Relaxed structures from a DFT study of N on Se's site beside a vacancy of Se in the same plane in free-standing monolayer 2H-WSe2

They can include metastable forms and reference structures, such as a clean host or a free molecule. Learned potentials proposed many of the starting structures, and made any amorphous part.

A slab (NSe70W36, charge +2, net moment 1 μB), relaxed in r2SCAN+rVV10:
107
Lattice="19.7951 0 0 -9.8975 17.143 0 0 0 19" pbc="T T F"
Se -0.02 1.903 7.621
Se -1.667 4.773 7.707
Se 3.318 1.911 7.938
Se 16.508 1.908 7.903
Se 1.636 4.796 7.899
Se 14.856 4.79 7.947
Se -3.317 7.606 7.937
Se 0.011 7.612 7.923
Se 6.611 1.911 8.008
Se 9.902 1.92 8.031
Se 13.205 1.913 8.004
Se 4.932 4.779 8.02
Se 8.246 4.772 8.046
Se 11.549 4.769 8.027
Se 3.305 7.625 8.006
Se 6.593 7.618 8.046
Se 9.891 7.622 8.048
Se 13.19 7.618 8.009
Se -4.953 10.475 8.002
Se -1.644 10.487 7.978
Se 1.653 10.474 8.008
Se 4.949 10.473 8.042
Se 8.244 10.472 8.045
Se 11.538 10.471 8.032
Se -6.589 13.324 8.009
Se -3.294 13.333 8.006
Se 0.007 13.341 8.014
Se 3.303 13.329 8.029
Se 6.592 13.328 8.03
Se 9.89 13.33 8.011
Se -8.246 16.177 7.953
Se -4.929 16.189 7.98
Se -1.638 16.197 8.019
Se 1.65 16.195 8.022
Se 4.936 16.188 7.989
Se 8.245 16.192 7.976
W -1.528 2.935 9.42
W 0.014 0.156 9.545
W 1.49 2.803 9.483
W -3.173 5.649 9.523
W -0.13 5.629 9.488
W 3.289 0.012 9.61
W 16.498 0.032 9.624
W 14.925 2.88 9.606
W -1.651 8.538 9.597
W 6.591 0.005 9.671
W 9.904 0.013 9.69
W 13.216 0.012 9.672
W 4.936 2.853 9.651
W 8.239 2.858 9.698
W 11.572 2.863 9.688
W 3.228 5.714 9.652
W 6.576 5.71 9.706
W 9.909 5.717 9.71
W 13.229 5.715 9.669
W 1.635 8.543 9.652
W -4.936 8.557 9.655
W 4.933 8.561 9.704
W 8.238 8.571 9.717
W 11.56 8.565 9.7
W -6.596 11.422 9.682
W -3.291 11.414 9.662
W -0.003 11.422 9.667
W 3.288 11.421 9.696
W 6.598 11.43 9.708
W 9.897 11.445 9.699
W -8.251 14.294 9.653
W -4.944 14.299 9.666
W -1.651 14.283 9.678
W 1.655 14.287 9.689
W 4.953 14.308 9.686
W 8.25 14.317 9.668
N -0.065 1.975 10.377
Se 3.169 1.934 11.234
Se 16.69 2.023 11.202
Se 1.43 4.667 11.207
Se -3.234 7.512 11.249
Se -0.064 7.485 11.237
Se 6.564 1.903 11.345
Se 13.279 1.934 11.314
Se 4.872 4.745 11.33
Se 15.004 4.766 11.261
Se 3.248 7.589 11.345
Se 13.236 7.606 11.346
Se -1.647 10.422 11.308
Se 1.621 10.44 11.339
Se -4.928 10.454 11.335
Se -3.303 13.323 11.334
Se -0.004 13.324 11.345
Se -6.597 13.352 11.33
Se 9.903 13.375 11.342
Se -4.98 16.214 11.32
Se -1.655 16.193 11.343
Se 1.666 16.203 11.349
Se 4.981 16.236 11.335
Se -8.295 16.273 11.255
Se 8.293 16.304 11.261
Se 9.912 1.915 11.358
Se 8.24 4.76 11.369
Se 11.592 4.761 11.357
Se 6.577 7.61 11.379
Se 9.907 7.621 11.375
Se 4.934 10.474 11.369
Se 8.251 10.488 11.375
Se 11.555 10.482 11.36
Se 3.304 13.338 11.356
Se 6.606 13.365 11.351

A slab (NSe70W36, charge +1), relaxed in r2SCAN+rVV10:
107
Lattice="19.7951 0 0 -9.8975 17.143 0 0 0 19" pbc="T T F"
Se -0.02 1.903 7.623
Se -1.668 4.772 7.708
Se 3.315 1.912 7.937
Se 16.51 1.908 7.903
Se 1.637 4.797 7.903
Se 14.852 4.789 7.94
Se -3.316 7.609 7.931
Se 0.012 7.608 7.922
Se 6.613 1.912 8.008
Se 9.9 1.916 8.031
Se 13.201 1.915 8.007
Se 4.933 4.777 8.02
Se 8.244 4.773 8.047
Se 11.548 4.77 8.029
Se 3.304 7.627 8.007
Se 9.888 7.619 8.049
Se 13.183 7.621 8.01
Se -4.955 10.472 8.002
Se -1.647 10.488 7.978
Se 1.656 10.475 8.01
Se 4.949 10.471 8.044
Se 8.241 10.473 8.047
Se 11.54 10.472 8.032
Se -6.593 13.325 8.008
Se -3.292 13.334 8.004
Se 0.007 13.338 8.014
Se 3.3 13.33 8.032
Se 6.594 13.328 8.033
Se 9.889 13.324 8.014
Se -8.245 16.175 7.951
Se -4.93 16.185 7.981
Se -1.64 16.198 8.018
Se 1.651 16.195 8.022
Se 4.936 16.184 7.993
Se 8.243 16.192 7.976
Se 6.596 7.62 8.05
W -1.526 2.936 9.422
W 0.015 0.149 9.542
W 1.488 2.802 9.483
W -0.133 5.629 9.49
W -3.182 5.653 9.513
W 3.289 0.015 9.608
W 16.498 0.034 9.623
W 14.928 2.88 9.603
W -1.647 8.537 9.594
W 6.589 0.006 9.669
W 9.904 0.008 9.689
W 13.215 0.012 9.672
W 4.934 2.849 9.65
W 8.242 2.861 9.698
W 11.564 2.866 9.688
W 3.234 5.717 9.652
W 6.573 5.71 9.706
W 9.907 5.713 9.71
W 13.234 5.717 9.666
W -4.935 8.55 9.651
W 1.63 8.541 9.651
W 4.933 8.559 9.705
W 8.242 8.574 9.719
W 11.552 8.569 9.699
W -6.592 11.426 9.681
W -3.297 11.417 9.66
W -0.004 11.418 9.666
W 3.291 11.422 9.697
W 6.595 11.431 9.71
W 9.897 11.436 9.7
W -8.255 14.296 9.651
W -4.945 14.292 9.664
W -1.648 14.285 9.677
W 1.65 14.289 9.689
W 4.954 14.302 9.688
W 8.253 14.321 9.669
N -0.065 1.972 10.377
Se 3.168 1.933 11.232
Se 16.689 2.024 11.2
Se 1.436 4.669 11.204
Se -3.232 7.512 11.244
Se -0.066 7.484 11.236
Se 6.566 1.903 11.342
Se 13.276 1.938 11.31
Se 4.872 4.742 11.329
Se 15.005 4.767 11.256
Se 3.246 7.591 11.344
Se 13.232 7.608 11.341
Se -4.929 10.45 11.329
Se -1.651 10.422 11.303
Se 1.622 10.44 11.336
Se -3.302 13.324 11.331
Se -0.006 13.321 11.342
Se -6.599 13.353 11.328
Se 9.904 13.37 11.339
Se -4.982 16.209 11.314
Se -1.658 16.194 11.341
Se 1.666 16.204 11.349
Se 4.981 16.234 11.332
Se -8.294 16.273 11.252
Se 8.293 16.306 11.26
Se 9.91 1.911 11.356
Se 8.238 4.76 11.369
Se 11.595 4.763 11.353
Se 6.58 7.611 11.377
Se 9.907 7.618 11.375
Se 4.934 10.472 11.37
Se 8.249 10.488 11.377
Se 11.559 10.483 11.359
Se 3.3 13.34 11.355
Se 6.61 13.366 11.351

A slab (NSe70W36, net moment 1 μB), relaxed in r2SCAN+rVV10:
107
Lattice="19.7951 0 0 -9.8975 17.143 0 0 0 19" pbc="T T F"
Se -0.018 1.894 7.625
Se -1.666 4.756 7.722
Se 3.311 1.911 7.932
Se 16.508 1.91 7.895
Se 1.631 4.789 7.901
Se 14.856 4.787 7.944
Se -3.314 7.604 7.936
Se 0.01 7.602 7.927
Se 6.605 1.913 8.012
Se 9.902 1.916 8.031
Se 13.203 1.913 8
Se 4.936 4.777 8.016
Se 8.244 4.77 8.046
Se 11.549 4.77 8.029
Se 3.301 7.618 8.012
Se 13.185 7.62 8.013
Se -4.955 10.47 8.006
Se -1.647 10.485 7.981
Se 1.655 10.471 8.013
Se 4.949 10.47 8.045
Se 8.241 10.47 8.049
Se 11.54 10.472 8.035
Se -6.597 13.325 8.007
Se -3.295 13.334 8.007
Se 0.008 13.337 8.017
Se 3.303 13.33 8.032
Se 6.595 13.327 8.029
Se 9.891 13.322 8.012
Se -8.251 16.178 7.951
Se -4.934 16.186 7.982
Se -1.641 16.197 8.018
Se 1.654 16.196 8.022
Se 4.945 16.188 7.993
Se 8.246 16.182 7.96
Se 6.594 7.619 8.051
Se 9.89 7.619 8.05
W -1.517 2.899 9.421
W -0.005 0.151 9.533
W 1.497 2.805 9.483
W -0.136 5.629 9.497
W -3.174 5.654 9.52
W 3.285 0.014 9.607
W 16.518 0.037 9.614
W 4.92 2.856 9.649
W 14.918 2.884 9.602
W -1.648 8.533 9.598
W 6.588 0.004 9.668
W 9.904 0.007 9.688
W 13.22 0.013 9.67
W 8.242 2.858 9.696
W 11.57 2.864 9.685
W 3.237 5.7 9.651
W 6.575 5.709 9.705
W 9.905 5.712 9.709
W 13.233 5.715 9.666
W -4.934 8.547 9.654
W 1.628 8.538 9.653
W 4.93 8.559 9.705
W 8.242 8.57 9.718
W 11.554 8.568 9.7
W -6.593 11.428 9.683
W -3.296 11.417 9.662
W -0.003 11.416 9.667
W 3.291 11.421 9.697
W 6.596 11.433 9.709
W 9.896 11.435 9.699
W -8.255 14.298 9.652
W -4.952 14.293 9.664
W -1.649 14.286 9.677
W 1.653 14.29 9.688
W 4.957 14.304 9.685
W 8.256 14.311 9.664
N -0.053 1.972 10.405
Se 3.16 1.932 11.236
Se 16.689 2.027 11.2
Se 1.434 4.659 11.21
Se -0.067 7.48 11.242
Se 6.558 1.905 11.336
Se 13.279 1.937 11.31
Se 4.874 4.742 11.33
Se 15.004 4.765 11.258
Se -3.231 7.51 11.253
Se 3.245 7.58 11.34
Se 13.233 7.606 11.342
Se -4.929 10.449 11.33
Se -1.651 10.421 11.304
Se 1.623 10.437 11.336
Se -3.305 13.326 11.33
Se -0.004 13.321 11.34
Se -6.605 13.356 11.33
Se 9.903 13.371 11.338
Se -4.986 16.213 11.312
Se -1.659 16.194 11.34
Se 1.67 16.205 11.345
Se 4.996 16.24 11.323
Se -8.305 16.282 11.25
Se 8.3 16.302 11.262
Se 9.912 1.911 11.352
Se 8.238 4.757 11.367
Se 11.594 4.762 11.351
Se 6.578 7.609 11.375
Se 9.907 7.617 11.374
Se 4.935 10.472 11.368
Se 8.248 10.487 11.375
Se 11.558 10.483 11.359
Se 3.304 13.341 11.353
Se 6.613 13.369 11.351

A slab (NSe70W36, charge +1), relaxed in HSE06:
107
Lattice="19.7233 0 0 -9.8616 17.0809 0 0 0 19" pbc="T T F"
Se -0.021 1.897 7.635
Se -1.66 4.757 7.717
Se 3.305 1.902 7.932
Se 16.45 1.899 7.912
Se 1.635 4.782 7.895
Se 14.8 4.771 7.935
Se -3.305 7.582 7.925
Se 0.015 7.582 7.916
Se 6.588 1.905 8.004
Se 9.864 1.909 8.025
Se 13.152 1.906 8.004
Se 4.918 4.76 8.015
Se 8.215 4.755 8.04
Se 11.506 4.752 8.024
Se 3.294 7.598 8.003
Se 6.573 7.592 8.043
Se 9.853 7.592 8.042
Se 13.135 7.592 8.005
Se -4.937 10.434 7.996
Se -1.64 10.449 7.973
Se 1.651 10.437 8.004
Se 4.932 10.433 8.038
Se 8.212 10.435 8.042
Se 11.497 10.434 8.027
Se -6.569 13.276 8.002
Se -3.28 13.285 7.999
Se 0.007 13.289 8.008
Se 3.289 13.28 8.027
Se 6.571 13.28 8.03
Se 9.854 13.278 8.01
Se -8.214 16.118 7.952
Se -4.911 16.126 7.976
Se -1.634 16.138 8.012
Se 1.643 16.136 8.017
Se 4.914 16.122 7.99
Se 8.212 16.135 7.981
W -1.518 2.931 9.43
W 0.02 0.15 9.547
W 1.491 2.797 9.475
W -3.18 5.636 9.508
W -0.118 5.611 9.482
W 3.28 0.013 9.602
W 16.431 0.028 9.623
W 4.912 2.84 9.642
W 14.871 2.87 9.6
W 3.222 5.692 9.644
W -4.918 8.519 9.642
W -1.64 8.504 9.586
W 1.626 8.512 9.642
W -8.224 14.241 9.646
W 6.567 0.005 9.66
W 9.867 0.008 9.681
W 13.165 0.009 9.666
W 8.212 2.849 9.688
W 11.522 2.855 9.68
W 6.553 5.69 9.696
W 9.87 5.693 9.701
W 13.188 5.694 9.659
W 4.916 8.529 9.696
W 8.213 8.541 9.709
W 11.51 8.537 9.69
W -6.568 11.384 9.672
W -3.285 11.375 9.65
W -0.003 11.376 9.656
W 3.28 11.379 9.688
W 6.572 11.39 9.702
W 9.86 11.396 9.691
W -4.928 14.24 9.655
W -1.642 14.232 9.667
W 1.644 14.236 9.68
W 4.934 14.249 9.681
W 8.225 14.268 9.665
N -0.069 1.965 10.368
Se 3.159 1.924 11.224
Se 16.616 2.005 11.194
Se 1.438 4.652 11.197
Se -3.221 7.489 11.234
Se -0.061 7.46 11.225
Se -8.255 16.208 11.245
Se 6.541 1.897 11.328
Se 9.873 1.904 11.344
Se 13.223 1.929 11.3
Se 4.858 4.725 11.317
Se 11.551 4.746 11.341
Se 14.947 4.75 11.25
Se 3.236 7.562 11.331
Se 13.183 7.581 11.329
Se -4.911 10.412 11.317
Se -1.645 10.383 11.29
Se 1.617 10.402 11.324
Se 11.517 10.444 11.346
Se -6.573 13.302 11.317
Se -3.289 13.275 11.318
Se -0.006 13.271 11.33
Se 3.286 13.288 11.344
Se 6.585 13.316 11.341
Se 9.87 13.32 11.331
Se -4.96 16.15 11.303
Se -1.652 16.134 11.329
Se 1.656 16.143 11.337
Se 4.954 16.168 11.326
Se 8.258 16.242 11.255
Se 8.209 4.742 11.356
Se 6.557 7.583 11.365
Se 9.871 7.591 11.363
Se 4.917 10.433 11.358
Se 8.22 10.449 11.365

A slab (NSe70W36, net moment 1 μB), relaxed in HSE06:
107
Lattice="19.7233 0 0 -9.8616 17.0809 0 0 0 19" pbc="T T F"
Se -0.02 1.887 7.635
Se -1.658 4.74 7.732
Se 3.3 1.902 7.929
Se 16.448 1.901 7.896
Se 1.627 4.774 7.898
Se 14.803 4.77 7.943
Se -3.302 7.576 7.934
Se 0.012 7.575 7.925
Se 6.581 1.906 8.008
Se 9.865 1.908 8.027
Se 13.154 1.906 7.997
Se 4.919 4.76 8.012
Se 8.215 4.753 8.042
Se 11.507 4.753 8.026
Se 3.29 7.59 8.009
Se 6.571 7.592 8.047
Se 9.855 7.591 8.047
Se 13.138 7.592 8.011
Se -4.936 10.432 8.003
Se -1.641 10.447 7.979
Se 1.651 10.433 8.01
Se 4.932 10.432 8.042
Se 8.212 10.433 8.046
Se 11.499 10.434 8.032
Se -6.573 13.277 8.004
Se -3.283 13.285 8.004
Se 0.008 13.289 8.013
Se 3.292 13.281 8.029
Se 6.573 13.279 8.026
Se 9.856 13.274 8.009
Se -8.221 16.121 7.95
Se -4.915 16.127 7.979
Se -1.634 16.137 8.014
Se 1.647 16.136 8.019
Se 4.926 16.128 7.99
Se 8.216 16.125 7.96
W -1.514 2.887 9.422
W -0.004 0.147 9.532
W 1.496 2.798 9.478
W -3.167 5.637 9.517
W -0.126 5.613 9.493
W 3.275 0.012 9.602
W 16.456 0.034 9.61
W 4.901 2.847 9.642
W 14.861 2.873 9.597
W 3.228 5.678 9.644
W -4.916 8.516 9.648
W -1.641 8.502 9.593
W 1.623 8.508 9.647
W -8.226 14.247 9.646
W 6.566 0.004 9.662
W 9.868 0.006 9.681
W 13.17 0.012 9.663
W 8.212 2.848 9.689
W 11.527 2.854 9.678
W 6.553 5.689 9.697
W 9.869 5.692 9.702
W 13.186 5.694 9.66
W 4.914 8.529 9.698
W 8.213 8.539 9.711
W 11.512 8.537 9.694
W -6.569 11.386 9.676
W -3.284 11.375 9.656
W -0.002 11.375 9.661
W 3.28 11.379 9.69
W 6.573 11.392 9.702
W 9.861 11.394 9.693
W -4.933 14.241 9.657
W -1.642 14.233 9.67
W 1.648 14.237 9.681
W 4.94 14.251 9.679
W 8.228 14.26 9.66
N -0.054 1.967 10.398
Se 3.151 1.924 11.227
Se 16.619 2.013 11.194
Se 1.437 4.644 11.203
Se -3.219 7.485 11.246
Se -0.064 7.457 11.234
Se -8.272 16.221 11.244
Se 6.534 1.899 11.325
Se 9.876 1.904 11.342
Se 13.228 1.928 11.3
Se 4.859 4.725 11.32
Se 11.551 4.744 11.341
Se 14.946 4.746 11.251
Se 3.235 7.553 11.33
Se 13.184 7.578 11.333
Se -4.911 10.412 11.321
Se -1.644 10.384 11.294
Se 1.618 10.4 11.326
Se 11.516 10.445 11.349
Se -6.581 13.307 11.32
Se -3.292 13.277 11.32
Se -0.003 13.273 11.33
Se 3.293 13.292 11.342
Se 6.59 13.32 11.341
Se 9.868 13.322 11.33
Se -1.652 16.135 11.33
Se 1.663 16.146 11.335
Se -4.966 16.153 11.303
Se 4.975 16.179 11.314
Se 8.268 16.241 11.257
Se 8.208 4.739 11.356
Se 6.555 7.581 11.365
Se 9.871 7.589 11.364
Se 4.918 10.434 11.358
Se 8.219 10.448 11.365

A slab (NSe70W36, charge -1), relaxed in r2SCAN+rVV10:
107
Lattice="19.7951 0 0 -9.8975 17.143 0 0 0 19" pbc="T T F"
Se -0.014 1.882 7.619
Se -1.664 4.732 7.74
Se 3.306 1.916 7.932
Se 16.506 1.91 7.888
Se 1.626 4.78 7.906
Se -3.311 7.597 7.947
Se 0.007 7.593 7.94
Se 6.6 1.915 8.016
Se 9.901 1.915 8.037
Se 13.204 1.913 7.999
Se 4.94 4.778 8.014
Se 11.55 4.77 8.034
Se 14.859 4.789 7.955
Se 3.299 7.61 8.02
Se 13.187 7.62 8.023
Se -4.954 10.469 8.016
Se -1.647 10.483 7.99
Se 1.655 10.466 8.022
Se 11.542 10.471 8.043
Se -6.601 13.327 8.012
Se -3.297 13.334 8.015
Se 0.008 13.336 8.024
Se 3.305 13.329 8.038
Se 6.599 13.328 8.032
Se 9.892 13.317 8.016
Se -8.261 16.18 7.953
Se -4.941 16.189 7.987
Se -1.643 16.197 8.024
Se 1.656 16.195 8.028
Se 4.953 16.19 7.996
Se 8.254 16.178 7.951
Se 8.245 4.769 8.052
Se 6.593 7.619 8.058
Se 9.891 7.618 8.059
Se 4.949 10.469 8.053
Se 8.241 10.469 8.057
W -1.499 2.855 9.422
W -0.013 0.163 9.53
W 1.497 2.805 9.484
W -0.144 5.628 9.511
W -3.159 5.655 9.532
W 3.278 0.017 9.609
W 16.532 0.037 9.608
W 14.907 2.891 9.603
W -1.65 8.534 9.608
W 6.585 0.005 9.672
W 9.904 0.005 9.692
W 13.224 0.015 9.671
W 4.915 2.865 9.651
W 8.24 2.856 9.701
W 11.572 2.862 9.688
W 3.246 5.688 9.653
W 6.576 5.707 9.709
W 9.906 5.71 9.716
W 13.231 5.716 9.672
W -4.93 8.545 9.663
W 1.626 8.533 9.661
W 4.928 8.558 9.712
W 8.242 8.569 9.726
W 11.555 8.568 9.709
W -6.593 11.43 9.69
W -3.296 11.417 9.67
W -0.003 11.416 9.675
W 3.291 11.421 9.703
W 6.596 11.436 9.715
W 9.897 11.433 9.706
W -4.956 14.295 9.669
W -1.649 14.286 9.682
W 1.655 14.289 9.693
W 4.961 14.305 9.688
W 8.262 14.308 9.667
W 11.535 14.298 9.657
N -0.047 1.974 10.443
Se 3.148 1.938 11.239
Se 16.689 2.032 11.196
Se 1.438 4.649 11.219
Se 6.55 1.908 11.338
Se 13.282 1.936 11.313
Se 4.877 4.741 11.337
Se 15.005 4.765 11.263
Se -3.226 7.508 11.268
Se -0.07 7.475 11.253
Se 3.244 7.569 11.343
Se 13.234 7.604 11.35
Se -4.929 10.45 11.337
Se -1.65 10.422 11.311
Se 1.623 10.434 11.342
Se -3.308 13.329 11.334
Se -0.003 13.322 11.345
Se -6.61 13.361 11.337
Se 9.902 13.37 11.343
Se -4.995 16.218 11.313
Se -1.661 16.196 11.344
Se 1.675 16.207 11.346
Se 5.009 16.246 11.319
Se -8.319 16.291 11.254
Se 8.312 16.306 11.269
Se 9.912 1.91 11.355
Se 8.237 4.755 11.371
Se 11.595 4.759 11.357
Se 6.576 7.607 11.381
Se 9.907 7.615 11.381
Se 4.935 10.472 11.373
Se 8.248 10.486 11.381
Se 11.559 10.483 11.366
Se 3.308 13.343 11.356
Se 6.618 13.374 11.355

A slab (NSe70W36, charge -1), relaxed in HSE06:
107
Lattice="19.7233 0 0 -9.8616 17.0809 0 0 0 19" pbc="T T F"
Se -0.015 1.874 7.629
Se -1.655 4.712 7.752
Se 3.294 1.908 7.933
Se 16.446 1.902 7.889
Se 1.621 4.763 7.906
Se -3.299 7.567 7.947
Se 0.009 7.565 7.938
Se 6.576 1.908 8.013
Se 9.865 1.908 8.032
Se 13.156 1.906 7.996
Se 4.924 4.761 8.01
Se 8.216 4.753 8.048
Se 11.509 4.753 8.031
Se 14.806 4.773 7.955
Se 3.288 7.583 8.018
Se 13.14 7.593 8.021
Se -4.935 10.43 8.015
Se -1.641 10.445 7.988
Se 1.65 10.428 8.019
Se 4.932 10.432 8.049
Se 11.501 10.433 8.04
Se -6.577 13.279 8.011
Se -3.286 13.286 8.013
Se 0.008 13.287 8.021
Se 3.294 13.28 8.035
Se 6.577 13.28 8.029
Se 9.857 13.268 8.014
Se -8.23 16.122 7.954
Se -4.923 16.13 7.985
Se -1.637 16.138 8.021
Se 1.65 16.136 8.024
Se 4.935 16.13 7.993
Se 8.225 16.12 7.951
Se 6.571 7.592 8.053
Se 9.856 7.591 8.055
Se 8.213 10.431 8.053
W -1.495 2.838 9.425
W -0.013 0.158 9.528
W 1.493 2.798 9.483
W -3.151 5.635 9.532
W -0.136 5.612 9.509
W 3.267 0.015 9.606
W 16.471 0.034 9.605
W 4.898 2.857 9.645
W 14.85 2.882 9.598
W 3.239 5.668 9.647
W -1.643 8.503 9.603
W 6.562 0.005 9.666
W 9.868 0.006 9.685
W 13.176 0.014 9.665
W 8.211 2.846 9.693
W 11.53 2.851 9.681
W 6.554 5.688 9.701
W 9.871 5.69 9.708
W 13.184 5.696 9.667
W -4.912 8.513 9.659
W 1.621 8.502 9.655
W 4.912 8.528 9.704
W 8.213 8.538 9.718
W 11.513 8.538 9.703
W -6.569 11.388 9.685
W -3.284 11.376 9.664
W -0.002 11.374 9.668
W 3.28 11.379 9.696
W 6.573 11.394 9.707
W 9.862 11.391 9.7
W -4.938 14.243 9.664
W -1.643 14.234 9.676
W 1.649 14.237 9.686
W 11.492 14.246 9.653
W 4.943 14.252 9.682
W 8.234 14.255 9.662
N -0.047 1.969 10.44
Se 3.14 1.931 11.231
Se 16.619 2.018 11.191
Se 1.442 4.636 11.213
Se -0.068 7.451 11.246
Se -8.287 16.231 11.249
Se 6.528 1.902 11.328
Se 9.876 1.903 11.344
Se 13.232 1.928 11.303
Se 4.863 4.726 11.328
Se 11.552 4.741 11.346
Se 14.947 4.747 11.257
Se -3.214 7.482 11.263
Se 3.235 7.543 11.334
Se 13.185 7.577 11.341
Se -4.911 10.412 11.328
Se -1.644 10.384 11.302
Se 1.619 10.396 11.332
Se -6.586 13.312 11.328
Se -3.295 13.281 11.325
Se -0.002 13.274 11.335
Se 3.296 13.294 11.345
Se 6.595 13.324 11.345
Se 9.866 13.32 11.335
Se -1.654 16.137 11.333
Se 1.668 16.148 11.336
Se -4.975 16.159 11.306
Se 4.989 16.185 11.31
Se 8.281 16.244 11.263
Se 8.209 4.738 11.36
Se 6.554 7.58 11.369
Se 9.871 7.587 11.371
Se 4.919 10.434 11.362
Se 8.218 10.448 11.37
Se 11.517 10.445 11.357

A slab (NSe70W36, charge -2, net moment 1 μB), relaxed in r2SCAN+rVV10:
107
Lattice="19.7951 0 0 -9.8975 17.143 0 0 0 19" pbc="T T F"
Se 0.029 1.863 7.596
Se -1.661 4.729 7.742
Se 3.307 1.922 7.947
Se 16.489 1.89 7.875
Se 1.605 4.777 7.95
Se 0.009 7.613 7.946
Se 6.599 1.918 8.04
Se 13.208 1.915 8.021
Se 4.931 4.777 8.041
Se 14.871 4.788 7.978
Se -3.309 7.614 7.954
Se 3.291 7.605 8.047
Se 13.191 7.614 8.039
Se -4.952 10.472 8.026
Se -1.645 10.502 7.995
Se 1.654 10.47 8.041
Se -6.596 13.322 8.018
Se -3.296 13.343 8.027
Se 0.01 13.345 8.04
Se 6.591 13.318 8.044
Se 9.891 13.302 8.023
Se -8.252 16.164 7.953
Se -4.94 16.193 8
Se -1.642 16.203 8.043
Se 1.656 16.199 8.048
Se 4.949 16.185 8.011
Se 8.253 16.161 7.953
Se 9.902 1.917 8.061
Se 8.242 4.768 8.079
Se 11.551 4.765 8.055
Se 6.587 7.613 8.085
Se 9.89 7.611 8.082
Se 4.943 10.463 8.074
Se 8.237 10.459 8.076
Se 11.543 10.462 8.057
Se 3.303 13.329 8.057
W -1.516 2.811 9.383
W -0.008 0.155 9.518
W 1.486 2.771 9.501
W -3.124 5.691 9.545
W -0.203 5.688 9.534
W 3.276 0.018 9.617
W 16.53 0.043 9.611
W 14.927 2.875 9.619
W -1.646 8.561 9.615
W 6.584 0.005 9.691
W 9.905 0.007 9.714
W 13.225 0.013 9.69
W 4.913 2.863 9.676
W 8.241 2.855 9.726
W 11.576 2.861 9.711
W 3.238 5.687 9.678
W 6.57 5.703 9.736
W 9.908 5.705 9.739
W 13.234 5.711 9.686
W 1.616 8.54 9.681
W -4.927 8.551 9.674
W 4.92 8.556 9.736
W 8.241 8.563 9.748
W 11.559 8.563 9.725
W -6.591 11.429 9.701
W -3.295 11.427 9.679
W -0.005 11.426 9.689
W 3.288 11.422 9.723
W 6.592 11.43 9.732
W 9.897 11.425 9.718
W -4.957 14.297 9.68
W -1.649 14.292 9.698
W 1.655 14.294 9.712
W 4.96 14.302 9.705
W 8.259 14.289 9.672
W 11.537 14.282 9.661
N -0.045 1.925 10.441
Se 16.713 2.032 11.218
Se 1.397 4.649 11.216
Se 3.146 1.933 11.261
Se 13.295 1.937 11.33
Se 15.032 4.771 11.264
Se -3.215 7.528 11.286
Se -0.088 7.504 11.289
Se -1.653 10.438 11.324
Se -4.927 10.454 11.347
Se -3.311 13.335 11.346
Se -6.61 13.358 11.347
Se -5.003 16.218 11.326
Se 5.019 16.249 11.332
Se -8.325 16.28 11.254
Se 8.316 16.297 11.261
Se 6.549 1.905 11.361
Se 9.916 1.91 11.378
Se 4.867 4.738 11.364
Se 8.237 4.753 11.396
Se 11.603 4.757 11.38
Se 3.231 7.568 11.366
Se 6.572 7.605 11.404
Se 9.911 7.612 11.4
Se 13.243 7.6 11.362
Se 1.618 10.441 11.361
Se 4.931 10.471 11.394
Se 8.248 10.483 11.396
Se 11.562 10.48 11.378
Se -0.004 13.329 11.362
Se 3.308 13.346 11.374
Se 6.618 13.37 11.369
Se 9.902 13.363 11.351
Se -1.663 16.198 11.363
Se 1.678 16.209 11.367
